Relaxed point defects in SrSn2O3 (Pcca)

Each is one defect in a periodic cell, named by the atoms that it adds and removes. Nearby atoms may have rearranged, and its site needn't be the most stable one. Unless it was free, the lattice is the bulk crystal's, which may come from another functional.

As in place of one Sn atom (AsO24Sn15Sr8, charge +1), relaxed in r2SCAN+rVV10:
48
Lattice="5.6861 9.6402 0 5.6861 -9.6402 0 5.6861 0 -9.831" pbc="T T T"
O 8.942 1.749 -9.396
O 14.663 1.765 -9.354
O 10.939 -1.436 -9.261
O 10.93 8.236 -9.269
Sn 14.936 -2.691 -9.056
Sn 9.255 -2.702 -9.004
Sn 10.62 2.894 -8.863
Sn 10.629 -6.703 -8.835
Sr 7.182 0.126 -8.611
Sr 12.853 0.141 -8.599
O 8.44 -1.609 -7.393
O 14.117 -1.633 -7.421
O 11.299 1.576 -7.337
O 5.747 1.597 -7.199
Sr 4.309 -0.234 -6.183
Sr 10.01 -0.188 -6.164
Sn 7.747 -2.903 -5.859
Sn 7.72 6.724 -5.885
As 6.421 2.382 -5.716
Sn 12.096 2.67 -5.736
O 7.926 1.413 -5.486
O 8.125 -8.216 -5.449
O 6.08 -1.755 -5.303
O 11.764 -1.734 -5.337
O 8.933 -1.736 -4.471
O 5.374 1.454 -4.53
O 8.919 7.889 -4.507
O 10.879 1.44 -4.409
Sn 9.263 -6.93 -4.158
Sn 9.237 2.718 -4.095
Sn 4.885 -2.91 -3.924
Sn 10.603 -2.879 -3.916
Sr 12.85 -0.147 -3.689
Sr 7.19 -0.232 -3.598
O 2.84 1.601 -2.528
O 8.465 1.602 -2.502
O 5.577 -1.604 -2.398
O 11.31 -1.57 -2.4
Sr 4.309 0.128 -1.182
Sr 10.015 0.166 -1.208
Sn 7.797 -6.744 -0.972
Sn 7.775 2.899 -0.946
Sn 6.404 -2.688 -0.78
Sn 6.41 6.96 -0.784
O 8.089 -1.411 -0.559
O 2.416 -1.436 -0.512
O 6.102 -7.861 -0.376
O 6.114 1.738 -0.431

As in place of one Sn atom (AsO24Sn15Sr8, charge -1), loosely relaxed in r2SCAN+rVV10:
48
Lattice="5.6861 9.6402 0 5.6861 -9.6402 0 5.6861 0 -9.831" pbc="T T T"
O 9.006 1.668 -9.438
O 14.606 1.767 -9.391
O 10.959 -1.386 -9.327
O 10.972 8.285 -9.29
Sn 9.277 -2.635 -9.088
Sn 14.995 -2.641 -8.989
Sn 10.598 2.871 -8.852
Sn 10.567 -6.732 -8.719
Sr 7.203 0.206 -8.553
Sr 12.853 0.159 -8.608
O 8.482 -1.601 -7.432
O 14.137 -1.59 -7.37
O 11.34 1.596 -7.324
O 5.618 1.549 -7.156
As 6.91 2.696 -6.318
Sr 10.047 -0.169 -6.18
Sr 4.299 -0.168 -6.033
Sn 7.791 -2.891 -5.892
Sn 7.718 6.697 -5.888
Sn 12.127 2.69 -5.684
O 8.073 1.325 -5.632
O 8.09 -8.212 -5.433
O 6.082 -1.803 -5.367
O 11.769 -1.749 -5.33
O 8.92 -1.703 -4.5
O 8.903 7.757 -4.464
O 10.887 1.437 -4.401
Sn 9.162 2.672 -4.209
Sn 9.417 -7.102 -4.018
Sn 4.943 -2.96 -3.943
Sn 10.575 -2.854 -3.912
O 4.815 0.829 -3.831
Sr 7.059 -0.096 -3.743
Sr 12.89 -0.139 -3.687
O 8.435 1.602 -2.548
O 5.686 -1.699 -2.416
O 11.297 -1.526 -2.416
O 2.543 1.685 -2.413
Sr 4.327 0.187 -1.393
Sr 10.017 0.219 -1.227
Sn 7.752 2.902 -0.986
Sn 7.749 -6.703 -0.839
Sn 6.467 -2.684 -0.762
Sn 6.418 7.022 -0.8
O 2.414 -1.372 -0.553
O 8.149 -1.409 -0.507
O 6.113 1.743 -0.446
O 6.05 -7.825 -0.28

As in place of one Sn atom (AsO48Sn31Sr16, atomic moments summing to 0.6 μB), relaxed in r2SCAN+rVV10:
96
Lattice="0 9.6402 -9.831 0 9.6402 9.831 11.3722 9.6402 0" pbc="T T T"
O 8.531 17.687 -7.405
O 0.082 11.221 -7.207
As 1.15 12.3 -6.209
Sr 10.034 19.114 -6.044
Sn 7.748 16.38 -5.92
Sn 6.407 12.38 -5.767
O 2.329 11.079 -5.585
O 8.15 20.71 -5.46
O 0.447 7.862 -5.38
O 6.095 17.588 -5.409
O 3.287 7.957 -4.508
O 8.928 17.44 -4.494
O 5.203 11.129 -4.428
Sn 3.563 12.377 -4.093
Sn 9.273 12.4 -4.085
Sn 10.64 16.322 -3.991
Sn 4.91 16.441 -4.023
Sn 9.462 21.809 -4.037
O 10.623 20.154 -3.885
Sr 1.425 9.483 -3.681
Sr 7.204 19.147 -3.719
O 5.672 8.077 -2.459
O 2.803 11.224 -2.544
O 8.493 11.26 -2.478
O 5.632 17.698 -2.486
O 8.302 20.95 -2.461
O 11.367 17.548 -2.434
Sr 10.02 19.429 -1.42
Sr 4.325 19.412 -1.274
Sr 4.314 9.742 -1.245
Sr 9.996 9.766 -1.232
Sn 2.097 12.496 -0.967
Sn 2.096 2.873 -0.906
Sn 7.774 12.509 -0.928
Sn 0.761 16.589 -0.903
Sn 6.443 16.581 -0.893
Sn 7.734 22.197 -0.925
Sn 0.762 6.897 -0.79
Sn 6.459 6.958 -0.847
O 2.443 17.823 -0.562
O 8.109 17.842 -0.607
O 2.447 8.163 -0.541
O 8.137 8.202 -0.521
O 0.431 11.339 -0.49
O 6.119 11.328 -0.452
O 0.387 1.744 -0.372
O 6.05 21.033 -0.431
O 3.267 11.327 0.418
O 8.962 20.976 0.407
O 5.293 8.196 0.497
O 8.965 11.343 0.483
O 5.283 17.819 0.465
O 10.953 17.857 0.456
O 3.243 20.939 0.453
O 10.984 27.46 0.472
Sn 3.618 6.943 0.819
Sn 3.612 16.565 0.77
Sn 9.275 16.632 0.755
Sn 9.304 26.22 0.809
Sn 4.938 12.495 0.944
Sn 10.618 22.146 0.888
Sn 10.594 12.536 0.979
Sn 4.89 22.147 0.969
Sr 7.165 19.415 1.14
Sr 1.447 9.743 1.186
Sr 1.479 19.335 1.188
Sr 7.17 9.745 1.261
O 2.806 8.069 2.411
O 2.823 17.666 2.392
O 8.493 17.74 2.376
O 5.665 11.254 2.489
O 5.66 20.864 2.478
O 11.361 20.91 2.452
Sr 4.337 19.145 3.634
Sr 9.973 19.255 3.639
Sr 4.307 9.571 3.675
Sn 2.053 6.823 3.941
Sn 2.139 16.385 3.949
Sn 7.793 16.472 3.921
Sn 0.764 12.405 4.048
Sn 6.504 12.335 4.12
O 0.4 8.028 4.408
O 2.446 11.17 4.394
O 6.118 17.626 4.433
O 8.096 20.809 4.404
O 3.235 7.973 5.329
O 8.939 17.664 5.318
O 5.28 11.098 5.441
O 10.953 20.813 5.398
Sn 3.624 12.374 5.755
Sn 4.965 16.442 5.832
Sn 10.607 16.491 5.802
Sr 1.456 9.591 6.093
Sr 7.151 19.221 6.119
O 2.775 11.261 7.356
O 11.332 17.746 7.355

As in place of one Sn atom (AsO24Sn15Sr8, charge +1), relaxed in HSE06:
48
Lattice="5.6861 9.6402 0 5.6861 -9.6402 0 5.6861 0 -9.831" pbc="T T T"
O 8.948 1.752 -9.406
O 14.664 1.769 -9.364
O 10.933 -1.457 -9.283
O 10.928 8.219 -9.285
Sn 9.251 -2.708 -9
Sn 14.934 -2.692 -9.047
Sn 10.625 2.886 -8.868
Sn 10.628 -6.71 -8.84
Sr 7.182 0.121 -8.621
Sr 12.847 0.132 -8.618
O 8.453 -1.606 -7.391
O 14.128 -1.627 -7.416
O 11.306 1.57 -7.344
O 5.756 1.591 -7.193
Sr 4.308 -0.237 -6.159
Sr 10.014 -0.185 -6.15
Sn 7.759 -2.898 -5.858
Sn 7.727 6.732 -5.884
Sn 12.086 2.675 -5.75
As 6.411 2.388 -5.718
O 7.911 1.435 -5.471
O 8.115 -8.196 -5.434
O 6.087 -1.767 -5.296
O 11.768 -1.739 -5.332
O 8.937 -1.736 -4.477
O 5.367 1.478 -4.542
O 8.92 7.879 -4.505
O 10.871 1.462 -4.429
Sn 9.244 -6.924 -4.145
Sn 9.231 2.723 -4.083
Sn 4.889 -2.907 -3.925
Sn 10.606 -2.87 -3.918
Sr 12.847 -0.143 -3.702
Sr 7.192 -0.228 -3.614
O 2.84 1.599 -2.521
O 8.476 1.599 -2.496
O 5.588 -1.601 -2.405
O 11.316 -1.561 -2.406
Sr 4.304 0.121 -1.175
Sr 10.013 0.159 -1.191
Sn 7.802 -6.745 -0.966
Sn 7.775 2.893 -0.944
Sn 6.399 -2.693 -0.79
Sn 6.404 6.961 -0.796
O 2.411 -1.455 -0.496
O 8.083 -1.432 -0.543
O 6.107 -7.853 -0.367
O 6.116 1.742 -0.429

As in place of one Sn atom (AsO24Sn15Sr8, atomic moments summing to 0.4 μB), loosely relaxed in HSE06:
48
Lattice="5.6861 9.6402 0 5.6861 -9.6402 0 5.6861 0 -9.831" pbc="T T T"
O 8.927 1.705 -9.387
O 14.601 1.74 -9.385
O 10.959 -1.542 -9.331
O 10.917 8.178 -9.22
Sn 10.585 -6.708 -9.002
Sn 9.278 -2.751 -8.956
Sn 14.924 -2.726 -8.982
Sn 10.604 2.837 -8.881
Sr 12.799 0.079 -8.619
Sr 7.176 0.116 -8.486
O 14.102 -1.624 -7.384
O 8.549 -1.64 -7.347
O 11.304 1.559 -7.331
O 5.506 1.688 -7.332
Sr 4.277 -0.188 -6.173
Sr 9.93 -0.043 -6.036
O 7.634 1.029 -5.949
As 6.458 2.309 -5.904
Sn 7.796 -2.869 -5.806
Sn 7.695 6.771 -5.832
Sn 12.092 2.69 -5.748
O 8.134 -8.158 -5.44
O 6.074 -1.757 -5.356
O 11.744 -1.677 -5.301
O 5.363 1.552 -4.625
O 8.919 7.921 -4.488
O 8.919 -1.68 -4.4
O 11.001 1.493 -4.348
Sn 9.28 -6.896 -4.158
Sn 4.906 -2.873 -3.967
Sn 10.602 -2.817 -3.893
Sr 7.142 -0.102 -3.709
Sr 12.85 -0.091 -3.686
Sn 9.73 3.016 -3.512
O 5.62 -1.564 -2.45
O 2.904 1.593 -2.529
O 8.475 1.559 -2.499
O 11.347 -1.552 -2.368
Sr 4.267 0.061 -1.151
Sr 9.977 0.105 -1.156
Sn 7.766 -6.81 -0.972
Sn 7.726 2.832 -0.972
Sn 6.424 -2.726 -0.87
Sn 6.406 6.961 -0.747
O 8.102 -1.497 -0.5
O 6.126 -7.985 -0.381
O 2.408 -1.483 -0.417
O 6.072 1.662 -0.438

As in place of one Sn atom (AsO24Sn15Sr8, charge -1), relaxed in HSE06:
48
Lattice="5.6861 9.6402 0 5.6861 -9.6402 0 5.6861 0 -9.831" pbc="T T T"
O 9.006 1.692 -9.459
O 14.618 1.777 -9.397
O 10.953 -1.399 -9.339
O 10.964 8.269 -9.306
Sn 9.27 -2.632 -9.078
Sn 14.985 -2.642 -8.987
Sn 10.598 2.87 -8.854
Sn 10.586 -6.74 -8.713
Sr 7.212 0.215 -8.573
Sr 12.853 0.161 -8.62
O 8.484 -1.596 -7.427
O 14.146 -1.586 -7.37
O 11.339 1.593 -7.332
O 5.623 1.527 -7.162
As 6.9 2.687 -6.319
Sr 10.038 -0.162 -6.162
Sr 4.302 -0.172 -6.009
Sn 7.797 -2.888 -5.89
Sn 7.726 6.702 -5.893
Sn 12.119 2.686 -5.694
O 8.063 1.335 -5.61
O 8.079 -8.204 -5.426
O 6.087 -1.819 -5.35
O 11.776 -1.756 -5.325
O 8.926 -1.712 -4.504
O 8.906 7.739 -4.464
O 10.876 1.458 -4.417
Sn 9.154 2.674 -4.206
Sn 9.406 -7.108 -4.018
Sn 4.948 -2.967 -3.94
Sn 10.583 -2.846 -3.914
O 4.817 0.844 -3.826
Sr 7.053 -0.094 -3.745
Sr 12.888 -0.136 -3.697
O 8.443 1.605 -2.544
O 5.69 -1.709 -2.415
O 11.304 -1.52 -2.419
O 2.536 1.684 -2.416
Sr 4.33 0.193 -1.392
Sr 10.016 0.213 -1.216
Sn 7.762 2.902 -0.982
Sn 7.746 -6.698 -0.854
Sn 6.46 -2.689 -0.76
Sn 6.414 7.025 -0.807
O 2.414 -1.388 -0.544
O 8.138 -1.422 -0.492
O 6.121 1.76 -0.438
O 6.053 -7.814 -0.282
